Relaxed structures from a DFT study of these cases:
- tetrakis(tert-butoxo)hafnium adsorbed on amorphous TiO2 with 4.1 OH per nm²
- the reaction O-H* + Hf(OtBu)4 → O-Hf(OtBu)3* + tBuOH (Hf(OtBu)4 = tetrakis(tert-butoxo)hafnium) on amorphous TiO2 with 4.1 OH per nm²
- the reaction Hf(OtBu)4 → Hf(OtBu)3* + OtBu* (Hf(OtBu)4 = tetrakis(tert-butoxo)hafnium) on amorphous TiO2 with 4.1 OH per nm²

They can include metastable forms and reference structures, such as a clean host or a free molecule. Learned potentials proposed many of the starting structures, and made any amorphous part.

A slab (C16H42HfO79Ti36), relaxed in r2SCAN+rVV10 with the first 47 atoms held:
174
Lattice="13 0 0 -6.5 11.2583 0 0 0 35" pbc="T T F"
O 7.145 3.862 6
O -3.152 5.491 6.403
O 4.19 3.112 6.476
O 3.922 0.177 6.751
Ti 8.773 4.061 6.781
O -2.293 8.465 6.923
O 9.6 2.466 7.042
Ti 5.65 3.967 7.07
Ti -2.344 6.75 7.476
Ti 3.905 1.723 7.724
O 5.365 5.664 7.66
Ti -2.189 10.043 7.885
O -0.652 6.258 7.987
Ti 9.406 1.253 8.396
O 8.118 4.448 8.43
O 4.618 8.38 8.356
O 4.009 11.092 8.418
O 5.609 2.754 8.466
O 7.615 0.843 8.588
O 2.293 1.978 8.579
O -0.467 9.516 8.633
O -3.709 9.711 8.83
Ti 5.281 6.845 9.042
O 4.681 0.531 9.054
O -3.212 6.684 9.059
O 7.301 7.459 9.077
O 1.489 4.777 9.332
O 6.505 10.214 9.358
Ti 4.756 9.804 9.48
Ti 6.247 1.338 9.596
Ti 8.244 5.801 9.605
Ti 0.102 5.889 9.558
Ti -5.104 9.102 9.731
O 9.808 2.031 9.946
O 3.756 6.204 9.909
Ti 1.299 1.832 10.098
Ti 0.307 9.35 10.187
O 2.165 9.78 10.227
O -0.526 1.768 10.281
O 6.402 5.481 10.282
O 0.693 7.411 10.531
Ti 2.87 4.807 10.566
O -1.097 5.112 10.661
O 4.293 3.589 10.766
O 5.373 8.192 10.752
O -0.17 11.157 10.923
O 1.778 0.325 10.963
O 6.763 2.579 11.124
Ti 10.991 1.422 11.192
O 8.908 5.043 11.157
O 1.796 3.1 11.311
O -1.373 8.974 11.271
O 4.389 10.732 11.256
O -4.381 8.778 11.444
Ti 5.776 4.296 11.494
Ti -2.451 4.954 11.839
Ti 2.704 10.072 11.948
O 10.703 3.056 12.148
O 1.931 5.508 12.096
O 8.809 0.686 12.164
Ti 1.512 7.303 12.298
O 3.129 8.122 12.345
Ti -2.822 8.586 12.328
O 4.649 5.57 12.384
Ti 5.14 7.463 12.373
O 0.944 9.348 12.431
O -2.428 6.766 12.54
Ti -0.734 10.419 12.627
Ti 2.188 0.132 12.733
Ti 7.5 1.789 12.653
O -2.671 10.618 12.722
O 6.893 7.029 12.895
O 11.924 1.188 13.087
Ti 1.853 3.469 13.174
O 5.573 9.089 13.274
O 6.272 4.011 13.441
O 6.292 0.718 13.474
O 2.213 1.722 13.523
O -5.504 10.423 13.705
O -2.234 4.745 13.802
Ti -1.458 3 13.875
O 0.243 3.69 13.945
O 0.541 6.91 13.892
Ti 7.36 8.419 13.935
Ti 5.443 10.809 13.912
H 0.253 5.987 13.978
O -1.147 9.148 13.963
O 3.505 10.43 14.029
O 8.365 2.601 14.103
O -3.745 8.192 14.07
O 3.194 4.143 14.188
Ti 4.726 5.07 14.337
Ti -2.92 6.441 14.431
O 4.661 6.912 14.394
H 7.114 0.329 14.954
Ti 7.492 4.165 15.043
O 8.524 5.619 14.999
H 4.193 1.78 15.079
Ti -0.41 8.287 15.346
O 10.785 2.371 15.368
O 1.398 8.839 15.462
H 3.816 0.138 15.643
O 7.864 0.295 15.581
O -1.616 6.85 15.56
O 6.68 8.182 15.586
Ti 2.731 9.999 15.638
O 5.748 11.057 15.691
Ti 9.061 1.84 15.765
O 5.927 4.686 15.846
C 4.215 1.112 15.941
H 1.983 2.865 16.007
H 6.204 10.321 16.128
Ti 5.045 7.484 16.176
H 5.255 0.977 16.251
H 1.488 1.186 16.275
O 3.831 5.765 16.341
H 2.881 5.922 16.353
O 8.203 3.184 16.509
O 3.981 8.877 16.457
C 1.994 2.044 16.723
O 9.825 0.306 16.816
H 10.8 0.302 16.831
O -0.931 9.211 16.817
C 3.434 1.712 17.106
H -0.525 10.022 17.139
H 8.287 7.262 17.347
O 4.084 2.909 17.476
H 1.433 2.352 17.609
H 6.975 9.287 17.664
H 1.362 4.992 17.767
O 5.701 6.774 17.812
Hf 4.895 4.589 17.923
H 1.724 6.733 17.992
H -3.652 11.11 18.043
C 3.433 0.742 18.286
H 7.557 1.699 18.419
H 8.085 5.854 18.411
C 8.039 6.942 18.36
H 4.446 0.418 18.528
C 1.372 5.819 18.484
C 6.544 8.944 18.604
C 6.646 7.425 18.732
H 5.507 9.276 18.684
H 0.346 5.994 18.813
O 6.387 3.989 19.003
H -4.22 7.36 19.046
H 9.001 3.673 19.133
H 3 1.22 19.167
O 3.591 5.231 19.193
H 6.05 1.374 19.286
C 7.074 1.73 19.395
H 7.113 9.408 19.411
H 1.782 3.382 19.682
C 2.287 5.479 19.665
C 7.063 3.159 19.93
H 7.608 1.063 20.075
C 8.49 3.671 20.098
C 6.251 7.028 20.147
H 2.719 7.545 20.115
H 6.274 5.947 20.264
C 1.787 4.224 20.377
H 5.246 7.383 20.376
H 8.489 4.689 20.491
C 2.346 6.658 20.632
H 9.049 3.036 20.789
H 0.777 4.363 20.767
H 6.953 7.474 20.855
H 1.359 6.884 21.039
H 5.279 2.879 21.112
H 2.454 3.98 21.205
C 6.31 3.206 21.259
H 3.022 6.429 21.458
H 6.294 4.221 21.659
H 6.783 2.553 21.996

A slab (C16H42HfO79Ti36), relaxed in r2SCAN+rVV10 with the first 47 atoms held:
174
Lattice="13 0 0 -6.5 11.2583 0 0 0 35" pbc="T T F"
O 7.145 3.862 6
O -3.152 5.491 6.403
O 4.19 3.112 6.476
O 3.922 0.177 6.751
Ti 8.773 4.061 6.781
O -2.293 8.465 6.923
O 9.6 2.466 7.042
Ti 5.65 3.967 7.07
Ti -2.344 6.75 7.476
Ti 3.905 1.723 7.724
O 5.365 5.664 7.66
Ti -2.189 10.043 7.885
O -0.652 6.258 7.987
Ti 9.406 1.253 8.396
O 8.118 4.448 8.43
O 4.618 8.38 8.356
O 4.009 11.092 8.418
O 5.609 2.754 8.466
O 7.615 0.843 8.588
O 2.293 1.978 8.579
O -0.467 9.516 8.633
O -3.709 9.711 8.83
Ti 5.281 6.845 9.042
O 4.681 0.531 9.054
O -3.212 6.684 9.059
O 7.301 7.459 9.077
O 1.489 4.777 9.332
O 6.505 10.214 9.358
Ti 4.756 9.804 9.48
Ti 6.247 1.338 9.596
Ti 8.244 5.801 9.605
Ti 0.102 5.889 9.558
Ti -5.104 9.102 9.731
O 9.808 2.031 9.946
O 3.756 6.204 9.909
Ti 1.299 1.832 10.098
Ti 0.307 9.35 10.187
O 2.165 9.78 10.227
O -0.526 1.768 10.281
O 6.402 5.481 10.282
O 0.693 7.411 10.531
Ti 2.87 4.807 10.566
O -1.097 5.112 10.661
O 4.293 3.589 10.766
O 5.373 8.192 10.752
O -0.17 11.157 10.923
O 1.778 0.325 10.963
O 6.768 2.562 11.093
O 8.887 5.013 11.145
Ti 10.989 1.424 11.193
O -1.415 8.995 11.232
O 1.805 3.083 11.344
O 4.388 10.725 11.274
Ti 5.806 4.258 11.447
O -4.402 8.787 11.442
Ti -2.466 4.94 11.821
Ti 2.669 10.122 11.948
O 10.692 3.048 12.144
O 1.954 5.519 12.099
O 8.763 0.71 12.158
Ti 1.505 7.303 12.298
Ti -2.824 8.58 12.329
O 4.678 5.592 12.364
Ti 5.07 7.506 12.359
O 3.124 8.133 12.363
O 0.934 9.333 12.395
O -2.498 6.756 12.497
Ti -0.744 10.361 12.643
Ti 2.149 0.093 12.731
Ti 7.43 1.797 12.688
O -2.705 10.621 12.769
O 6.789 6.997 13
O 11.922 1.195 13.086
Ti 1.865 3.404 13.213
O 6.305 3.899 13.332
O 5.45 9.007 13.436
O 6.26 0.682 13.504
O 2.168 1.659 13.592
O -5.589 10.364 13.644
O -2.235 4.749 13.772
O -1.185 9.012 13.839
Ti -1.463 3.009 13.875
H 0.205 5.975 13.942
O 0.481 6.903 13.857
Ti 5.413 10.817 13.916
O 0.254 3.683 13.956
Ti 7.31 8.385 14.005
O 3.482 10.528 14.025
O 8.34 2.576 14.139
O -3.801 8.19 14.069
O 3.228 4.059 14.237
Ti 4.767 4.964 14.193
Ti -2.976 6.435 14.396
O 4.38 6.712 14.658
O 8.486 5.605 14.996
H 7.06 0.36 15.07
Ti 7.46 4.149 15.057
O 1.353 8.964 15.205
O 10.773 2.428 15.374
Ti -0.364 8.219 15.369
O -1.683 6.836 15.503
Ti 2.673 10.077 15.615
O 7.83 0.356 15.668
O 5.849 4.663 15.695
O 6.7 8.182 15.695
H -1.877 10.243 15.709
O 5.761 11.119 15.672
H 4.598 1.098 15.824
Ti 9.05 1.883 15.808
H 0.618 5.58 16.141
Ti 4.998 7.594 16.139
H 6.335 10.481 16.121
H -3.99 10.926 16.133
H 1.98 6.736 16.187
O -1.262 9.723 16.231
H 3.803 2.592 16.299
H 1.624 1.171 16.417
O 3.885 8.965 16.447
O 8.166 3.219 16.547
C 4.314 1.709 16.687
H 10.81 0.346 16.82
O 9.836 0.368 16.818
C 1.342 6.084 16.787
C 2.196 0.38 16.905
H 5.226 2.027 17.198
H 1.978 5.31 17.221
O -0.085 7.99 17.339
H 5.38 5.661 17.457
O 5.01 6.545 17.607
H -4.185 8.464 17.558
H -4.955 11.11 17.608
C 3.407 0.943 17.65
H -3.531 6.822 17.739
H -1.131 5.617 17.885
C 0.64 6.849 17.906
C -4.167 7.58 18.204
O -2.382 11.132 18.235
H 7.814 7.191 18.258
H 2.351 2.698 18.373
H 2.356 8.074 18.402
Hf -1.212 9.593 18.355
H 7.797 1.348 18.624
C -0.365 5.938 18.594
C 2.942 1.871 18.771
C 1.664 7.388 18.893
H 0.147 5.053 18.98
H 3.805 2.282 19.3
H 2.243 6.562 19.309
O 0.283 10.281 19.34
H 6.235 1.604 19.419
H -0.85 6.455 19.421
O -2.298 8.427 19.444
H 2.852 10.814 19.443
H 2.332 1.317 19.487
C 7.282 1.344 19.586
C -3.631 7.94 19.588
H -4.433 9.941 19.612
H 1.172 7.92 19.708
H -3.019 5.909 20.015
H 7.735 2.106 20.223
C -4.475 9.039 20.225
C 0.882 11.221 20.221
H 7.484 8.723 20.321
C 2.341 10.819 20.408
C -3.597 6.707 20.483
H 8.392 6.337 20.662
H 2.408 9.821 20.844
H 9.352 0.263 21.07
H -4.09 9.283 21.217
H 5.578 0.188 21.384
H -3.14 6.952 21.443
C 0.125 11.179 21.545
H 0.165 10.174 21.968
H 7.056 0.62 22.264

A slab (C16H42HfO79Ti36), relaxed in r2SCAN+rVV10 with the first 47 atoms held:
174
Lattice="13 0 0 -6.5 11.2583 0 0 0 35" pbc="T T F"
O 7.145 3.862 6
O -3.152 5.491 6.403
O 4.19 3.112 6.476
O 3.922 0.177 6.751
Ti 8.773 4.061 6.781
O -2.293 8.465 6.923
O 9.6 2.466 7.042
Ti 5.65 3.967 7.07
Ti -2.344 6.75 7.476
Ti 3.905 1.723 7.724
O 5.365 5.664 7.66
Ti -2.189 10.043 7.885
O -0.652 6.258 7.987
Ti 9.406 1.253 8.396
O 8.118 4.448 8.43
O 4.618 8.38 8.356
O 4.009 11.092 8.418
O 5.609 2.754 8.466
O 7.615 0.843 8.588
O 2.293 1.978 8.579
O -0.467 9.516 8.633
O -3.709 9.711 8.83
Ti 5.281 6.845 9.042
O 4.681 0.531 9.054
O -3.212 6.684 9.059
O 7.301 7.459 9.077
O 1.489 4.777 9.332
O 6.505 10.214 9.358
Ti 4.756 9.804 9.48
Ti 6.247 1.338 9.596
Ti 8.244 5.801 9.605
Ti 0.102 5.889 9.558
Ti -5.104 9.102 9.731
O 9.808 2.031 9.946
O 3.756 6.204 9.909
Ti 1.299 1.832 10.098
Ti 0.307 9.35 10.187
O 2.165 9.78 10.227
O -0.526 1.768 10.281
O 6.402 5.481 10.282
O 0.693 7.411 10.531
Ti 2.87 4.807 10.566
O -1.097 5.112 10.661
O 4.293 3.589 10.766
O 5.373 8.192 10.752
O -0.17 11.157 10.923
O 1.778 0.325 10.963
O 6.778 2.572 11.099
Ti 10.991 1.425 11.193
O 8.906 5.046 11.158
O 1.8 3.098 11.323
O -1.379 8.98 11.288
O 4.382 10.735 11.26
O -4.393 8.749 11.435
Ti 5.8 4.269 11.457
Ti -2.451 4.957 11.84
Ti 2.683 10.103 11.956
O 10.7 3.059 12.149
O 1.944 5.51 12.102
O 8.786 0.702 12.176
O 4.664 5.57 12.344
Ti 1.508 7.306 12.299
Ti -2.843 8.585 12.331
Ti 5.104 7.49 12.374
O 3.122 8.126 12.353
O 0.938 9.35 12.432
O -2.428 6.77 12.539
Ti -0.748 10.424 12.631
Ti 2.173 0.136 12.741
Ti 7.478 1.82 12.676
O -2.694 10.609 12.731
O 6.83 7 12.942
O 11.928 1.191 13.088
Ti 1.876 3.478 13.19
O 5.53 9.062 13.321
O 6.308 3.957 13.377
O 6.26 0.745 13.464
O 2.231 1.729 13.536
O -5.529 10.406 13.678
O -2.218 4.751 13.798
Ti -1.451 3.006 13.873
O 0.259 3.694 13.929
O 0.52 6.906 13.882
Ti 5.437 10.813 13.918
H 0.228 5.983 13.966
Ti 7.326 8.392 13.971
O -1.137 9.187 13.999
O 3.502 10.453 14.028
O 8.367 2.621 14.12
O -3.761 8.187 14.07
O 3.199 4.183 14.25
Ti 4.787 5.021 14.204
Ti -2.919 6.444 14.431
O 4.543 6.808 14.498
H 7.092 0.341 15.006
O 8.522 5.612 15
Ti 7.481 4.171 15.075
H 4.145 1.799 15.22
Ti -0.362 8.295 15.341
O 10.793 2.39 15.366
O 1.426 8.844 15.447
O -1.625 6.87 15.548
O 7.886 0.321 15.57
O 6.647 8.129 15.59
Ti 2.742 10.025 15.651
O 5.759 11.074 15.686
H 3.657 0.212 15.835
Ti 9.066 1.864 15.774
O 5.864 4.707 15.785
H 1.875 2.934 15.995
C 4.102 1.173 16.113
H 6.116 10.298 16.147
H 2.969 5.749 16.223
Ti 4.971 7.455 16.241
H 1.369 1.28 16.372
H 5.118 0.985 16.471
O 8.207 3.214 16.519
O 4.031 8.956 16.451
O 9.837 0.344 16.821
H 10.81 0.344 16.843
C 1.866 2.169 16.769
O 3.67 6.047 16.812
O -0.864 9.147 16.864
C 3.296 1.867 17.21
H 8.33 7.242 17.196
H -1.743 9.059 17.244
O 3.934 3.09 17.505
H 1.286 2.546 17.614
H 7.047 9.285 17.624
O 5.775 6.789 17.851
Hf 4.892 4.666 18.042
C 8.153 6.92 18.222
H 2.692 0.083 18.275
H 8.191 5.831 18.263
H 7.825 1.628 18.402
C 3.263 0.996 18.465
H 1.439 4.894 18.634
C 6.692 8.935 18.593
C 6.794 7.415 18.697
H 4.271 0.713 18.772
H 2.415 7.211 18.811
H 5.663 9.266 18.754
O 6.48 3.921 18.873
H -4.058 7.321 18.864
H 6.197 1.321 19.006
H 9.08 3.665 19.151
H 2.787 1.536 19.285
C 7.192 1.668 19.285
H 7.319 9.393 19.36
O 3.895 5.167 19.606
C 1.54 4.769 19.715
C 7.115 3.091 19.83
H 1.717 3.712 19.922
C 2.486 7.08 19.892
H 7.603 0.987 20.034
C 8.522 3.626 20.088
C 6.522 7.002 20.137
H 0.602 5.066 20.189
C 2.707 5.606 20.231
H 6.534 5.92 20.237
H 3.319 7.684 20.257
H 1.566 7.45 20.352
H 8.483 4.633 20.509
H 5.55 7.369 20.465
H 9.057 2.982 20.788
H 7.295 7.424 20.784
H 5.283 2.722 20.914
C 6.286 3.104 21.114
H 6.186 4.12 21.501
C 2.879 5.42 21.736
H 6.752 2.483 21.883
H 3.053 4.367 21.965
H 3.739 5.993 22.086
H 1.992 5.754 22.277

A slab (C16H42HfO79Ti36), relaxed in r2SCAN+rVV10 with the first 47 atoms held:
174
Lattice="13 0 0 -6.5 11.2583 0 0 0 35" pbc="T T F"
O 7.145 3.862 6
O -3.152 5.491 6.403
O 4.19 3.112 6.476
O 3.922 0.177 6.751
Ti 8.773 4.061 6.781
O -2.293 8.465 6.923
O 9.6 2.466 7.042
Ti 5.65 3.967 7.07
Ti -2.344 6.75 7.476
Ti 3.905 1.723 7.724
O 5.365 5.664 7.66
Ti -2.189 10.043 7.885
O -0.652 6.258 7.987
Ti 9.406 1.253 8.396
O 8.118 4.448 8.43
O 4.618 8.38 8.356
O 4.009 11.092 8.418
O 5.609 2.754 8.466
O 7.615 0.843 8.588
O 2.293 1.978 8.579
O -0.467 9.516 8.633
O -3.709 9.711 8.83
Ti 5.281 6.845 9.042
O 4.681 0.531 9.054
O -3.212 6.684 9.059
O 7.301 7.459 9.077
O 1.489 4.777 9.332
O 6.505 10.214 9.358
Ti 4.756 9.804 9.48
Ti 6.247 1.338 9.596
Ti 8.244 5.801 9.605
Ti 0.102 5.889 9.558
Ti -5.104 9.102 9.731
O 9.808 2.031 9.946
O 3.756 6.204 9.909
Ti 1.299 1.832 10.098
Ti 0.307 9.35 10.187
O 2.165 9.78 10.227
O -0.526 1.768 10.281
O 6.402 5.481 10.282
O 0.693 7.411 10.531
Ti 2.87 4.807 10.566
O -1.097 5.112 10.661
O 4.293 3.589 10.766
O 5.373 8.192 10.752
O -0.17 11.157 10.923
O 1.778 0.325 10.963
O 6.772 2.548 11.098
O 8.872 5.02 11.147
Ti 10.99 1.419 11.208
O -1.413 9 11.189
O 4.385 10.705 11.31
O 1.818 3.072 11.35
Ti 5.815 4.254 11.445
O -4.382 8.789 11.425
Ti -2.472 4.943 11.81
Ti 2.656 10.099 11.975
O 10.666 3.068 12.126
O 1.973 5.519 12.096
O 8.775 0.708 12.182
Ti 1.505 7.283 12.295
Ti -2.801 8.574 12.298
O 4.703 5.573 12.396
Ti 5.082 7.494 12.362
O 3.115 8.126 12.358
O 0.916 9.354 12.42
O -2.494 6.76 12.485
Ti -0.76 10.45 12.584
Ti 2.126 0.049 12.719
Ti 7.47 1.822 12.703
O -2.682 10.644 12.736
O 6.829 6.996 12.915
O 11.843 1.222 13.065
Ti 1.878 3.344 13.218
O 6.364 3.881 13.33
O 6.303 0.693 13.516
O -5.632 10.284 13.514
O 2.09 1.598 13.618
O 5.392 8.879 13.576
O -1.223 8.991 13.742
Ti -1.433 3.005 13.841
O -2.211 4.771 13.751
O 0.272 3.705 13.926
O 0.519 6.896 13.866
Ti 5.311 10.779 13.9
H 0.313 5.957 14.008
Ti 7.32 8.356 13.969
O -3.778 8.178 14.062
O 8.395 2.564 14.17
O 3.279 3.968 14.212
Ti 4.784 4.919 14.213
O 3.374 10.421 14.184
Ti -2.949 6.427 14.395
O 4.361 6.635 14.739
O 8.511 5.599 14.977
Ti 7.501 4.13 15.056
H 7.122 0.386 15.184
Ti -0.518 8.311 15.226
O 10.816 2.553 15.39
O -1.654 6.852 15.539
O 1.256 8.882 15.532
O 5.773 11.194 15.47
O 5.881 4.573 15.707
O 6.807 8.008 15.67
O 7.9 0.387 15.77
Ti 9.141 1.914 15.828
Ti 2.568 10.024 15.862
Ti 5.08 7.616 16.104
H 11.044 0.455 16.264
H -2.3 9.564 16.33
H 1.685 0.539 16.419
O -1.344 9.452 16.386
O 8.242 3.228 16.568
O 4.101 9.091 16.615
O 10.166 0.447 16.764
H 6.201 10.734 16.782
H -4.519 9.355 16.907
H 5.44 5.626 17.268
C 1.649 0.744 17.491
O 5.119 6.511 17.523
H 1.014 1.618 17.646
H -0.265 10.878 17.644
H 2.659 0.982 17.83
H 0.205 8.276 17.794
O 6.249 10.537 17.788
C -4.55 9.56 17.979
H 11.214 2.728 18.15
O 2.233 10.017 18.081
C -5.38 10.802 18.262
H -3.532 9.701 18.35
H -4.981 8.684 18.465
Hf 4.215 10.31 18.544
C 0.08 10.94 18.671
H 7.023 0.664 18.845
C 0.56 8.441 18.806
H 8.81 2.346 18.979
H 1.346 7.717 19.026
C 1.101 9.854 18.978
C -1.486 2.825 19.195
H -0.44 2.528 19.28
H -0.786 10.831 19.329
H -1.564 3.877 19.477
H -0.28 8.268 19.482
H 6.376 6.944 19.563
O 10.705 0.613 19.657
H 3.911 6.395 19.738
C -5.465 11.084 19.748
O 4.647 8.906 19.762
H 0.452 0.725 19.939
C 9.183 2.439 20
C 10.63 1.962 20.093
H -4.461 11.223 20.152
H 9.11 3.49 20.288
H 7.062 10.253 20.271
C 1.573 10.013 20.422
C 6.325 7.39 20.556
H 7.087 8.166 20.64
H 2.018 10.993 20.586
H 8.538 1.86 20.662
C 3.896 6.849 20.728
H 2.305 9.25 20.678
C 4.932 7.968 20.791
H 2.894 7.233 20.928
H 0.72 9.906 21.095
H 6.544 6.622 21.301
C 11.11 2.011 21.54
H 4.12 6.084 21.474
H -0.858 1.662 21.614
H 11.06 3.029 21.931
C 4.875 8.701 22.129
H 5.595 9.522 22.141
H 10.486 1.367 22.162
H 3.881 9.118 22.299
H 5.11 8.021 22.95

A slab (C16H42HfO79Ti36), relaxed in r2SCAN+rVV10 with the first 47 atoms held:
174
Lattice="13 0 0 -6.5 11.2583 0 0 0 35" pbc="T T F"
O 7.145 3.862 6
O -3.152 5.491 6.403
O 4.19 3.112 6.476
O 3.922 0.177 6.751
Ti 8.773 4.061 6.781
O -2.293 8.465 6.923
O 9.6 2.466 7.042
Ti 5.65 3.967 7.07
Ti -2.344 6.75 7.476
Ti 3.905 1.723 7.724
O 5.365 5.664 7.66
Ti -2.189 10.043 7.885
O -0.652 6.258 7.987
Ti 9.406 1.253 8.396
O 8.118 4.448 8.43
O 4.618 8.38 8.356
O 4.009 11.092 8.418
O 5.609 2.754 8.466
O 7.615 0.843 8.588
O 2.293 1.978 8.579
O -0.467 9.516 8.633
O -3.709 9.711 8.83
Ti 5.281 6.845 9.042
O 4.681 0.531 9.054
O -3.212 6.684 9.059
O 7.301 7.459 9.077
O 1.489 4.777 9.332
O 6.505 10.214 9.358
Ti 4.756 9.804 9.48
Ti 6.247 1.338 9.596
Ti 8.244 5.801 9.605
Ti 0.102 5.889 9.558
Ti -5.104 9.102 9.731
O 9.808 2.031 9.946
O 3.756 6.204 9.909
Ti 1.299 1.832 10.098
Ti 0.307 9.35 10.187
O 2.165 9.78 10.227
O -0.526 1.768 10.281
O 6.402 5.481 10.282
O 0.693 7.411 10.531
Ti 2.87 4.807 10.566
O -1.097 5.112 10.661
O 4.293 3.589 10.766
O 5.373 8.192 10.752
O -0.17 11.157 10.923
O 1.778 0.325 10.963
O 6.768 2.56 11.093
O 8.889 5.012 11.144
Ti 10.988 1.424 11.194
O -1.418 8.997 11.223
O 1.803 3.083 11.344
O 4.388 10.726 11.272
Ti 5.807 4.257 11.446
O -4.403 8.795 11.444
Ti -2.464 4.938 11.822
Ti 2.668 10.123 11.948
O 10.69 3.046 12.15
O 1.953 5.52 12.099
O 8.761 0.711 12.159
Ti 1.503 7.302 12.302
Ti -2.819 8.579 12.326
O 4.678 5.592 12.361
Ti 5.068 7.508 12.36
O 3.122 8.134 12.363
O 0.933 9.335 12.395
O -2.499 6.755 12.493
Ti -0.744 10.365 12.635
Ti 2.148 0.087 12.73
Ti 7.429 1.798 12.691
O -2.703 10.623 12.771
O 6.787 6.994 12.995
O 11.923 1.191 13.089
Ti 1.866 3.399 13.214
O 6.302 3.894 13.333
O 5.452 9.005 13.442
O 6.259 0.681 13.504
O 2.174 1.654 13.587
O -5.588 10.362 13.654
O -2.216 4.754 13.773
O -1.19 9 13.818
Ti -1.463 3.006 13.88
O 0.488 6.906 13.867
Ti 5.419 10.817 13.922
O 0.258 3.67 13.965
H 0.217 5.978 13.964
Ti 7.311 8.377 14.005
O 3.483 10.528 14.022
O 8.336 2.573 14.146
O -3.802 8.186 14.067
O 3.228 4.059 14.235
Ti 4.765 4.968 14.188
Ti -2.969 6.435 14.394
O 4.37 6.716 14.648
O 8.492 5.593 14.979
H 7.049 0.355 15.089
Ti 7.456 4.148 15.058
O 1.35 8.963 15.217
O 10.765 2.431 15.378
Ti -0.377 8.246 15.368
O -1.689 6.855 15.508
H 4.393 1.057 15.647
Ti 2.676 10.077 15.61
H -1.895 10.271 15.625
O 7.828 0.353 15.675
O 5.85 4.684 15.691
O 6.708 8.151 15.695
O 5.763 11.127 15.678
Ti 9.043 1.883 15.817
Ti 4.995 7.586 16.133
H 6.349 10.511 16.141
H 3.942 2.653 16.214
H 1.847 6.681 16.201
O -1.284 9.779 16.18
H -4.289 11.182 16.215
H 0.432 5.587 16.265
O 3.899 8.971 16.432
H 1.59 1.556 16.49
C 4.327 1.686 16.539
O 8.153 3.216 16.554
H 10.809 0.341 16.818
O 9.836 0.363 16.819
H 5.332 1.827 16.945
C 1.2 6.092 16.856
C 2.064 0.7 16.974
H 1.822 5.32 17.312
O -0.154 8.067 17.349
H 8.439 6.753 17.412
H 5.347 5.66 17.461
C 3.405 1.081 17.599
O 4.959 6.538 17.602
H 1.393 0.311 17.743
C 0.58 6.953 17.955
H 7.704 9.046 18.017
H -1.22 5.776 18.124
O -2.509 11.178 18.147
H 2.353 8.155 18.255
Hf -1.541 9.509 18.281
H 2.685 2.981 18.361
C 8.539 6.501 18.469
H 9.325 5.752 18.579
C 3.194 2.087 18.729
C -0.407 6.124 18.763
H 7.595 6.067 18.808
C 1.671 7.536 18.839
O -2.899 8.269 18.797
H 8.015 0.384 18.933
H 6.452 1.222 18.996
C 7.791 8.811 19.08
H 4.153 2.386 19.154
H 0.103 5.259 19.193
H 2.256 6.728 19.285
C -4.129 7.751 19.277
H 6.823 8.451 19.437
H 2.588 1.639 19.519
C 7.261 0.806 19.601
H -0.835 6.711 19.578
H 1.231 8.141 19.629
H -4.945 9.723 19.621
O -0.343 9.944 19.735
H 7.72 1.62 20.167
C 0.219 10.981 20.53
H 2.142 10.006 20.717
H 4.794 0.646 20.823
C -3.957 7.418 20.754
H -3.166 6.676 20.881
H 8.119 7.016 21.174
H -3.681 8.316 21.312
C 5.621 0.278 21.432
C 1.348 10.383 21.363
H 5.997 1.099 22.047
H 0.97 9.556 21.968
H 1.775 11.134 22.03
H -1.255 10.752 22.091
